Relaxed crystal structures

Ni2AsSe (P-6m2), relaxed in r2SCAN:
{"group": "P-6m2", "cell": {"a": 3.63, "c": 5.149}, "sites": [["Ni", "2g", 0, 0, 0.2408], ["As", "1c", "1/3", "2/3", 0], ["Se", "1f", "2/3", "1/3", 0.5]]}

Ni2SbAs (P-6m2), relaxed in r2SCAN:
{"group": "P-6m2", "cell": {"a": 3.772, "c": 5.081}, "sites": [["Ni", "2g", 0, 0, 0.2387], ["As", "1c", "1/3", "2/3", 0], ["Sb", "1f", "2/3", "1/3", 0.5]]}

Ni2SnAs (P-6m2), relaxed in r2SCAN:
{"group": "P-6m2", "cell": {"a": 3.762, "c": 5.051}, "sites": [["Ni", "2g", 0, 0, 0.2359], ["As", "1c", "1/3", "2/3", 0], ["Sn", "1f", "2/3", "1/3", 0.5]]}

Ni2SnAs (Pmmn), relaxed in r2SCAN:
{"group": "Pmmn", "origin": 2, "cell": {"a": 3.749, "b": 5.052, "c": 6.507}, "sites": [["Ni", "4e", 0.25, 0.0033, 0.2199], ["Sn", "2a", 0.25, 0.25, 0.5796], ["As", "2b", 0.25, 0.75, 0.9113]]}

Ni2CuAs3 (P63/mcm), relaxed in PBEsol:
{"group": "P6_3/mcm", "cell": {"a": 6.364, "c": 4.933}, "sites": [["Cu", "2b", 0, 0, 0], ["Ni", "4d", "1/3", "2/3", 0], ["As", "6g", 0.3457, 0, 0.25]]}

Ni2InAs (Pmmn), relaxed in r2SCAN:
{"group": "Pmmn", "origin": 2, "cell": {"a": 3.746, "b": 5.07, "c": 6.495}, "sites": [["Ni", "4e", 0.25, 0.0033, 0.2076], ["In", "2a", 0.25, 0.25, 0.5764], ["As", "2b", 0.25, 0.75, 0.9032]]}

Ni2GaAs (Pmmn), relaxed in PBEsol:
{"group": "Pmmn", "origin": 2, "cell": {"a": 3.614, "b": 4.903, "c": 6.198}, "sites": [["Ni", "4e", 0.25, -0.0014, 0.2342], ["Ga", "2a", 0.25, 0.25, 0.5776], ["As", "2b", 0.25, 0.75, 0.9052]]}

Ni3PdAs4 (P-3m1), relaxed in r2SCAN:
{"group": "P-3m1", "cell": {"a": 3.64, "c": 10.38}, "sites": [["Pd", "1a", 0, 0, 0], ["Ni", "1b", 0, 0, 0.5], ["Ni", "2c", 0, 0, 0.2599], ["As", "2d", "1/3", "2/3", 0.1483], ["As", "2d", "1/3", "2/3", 0.6212]]}
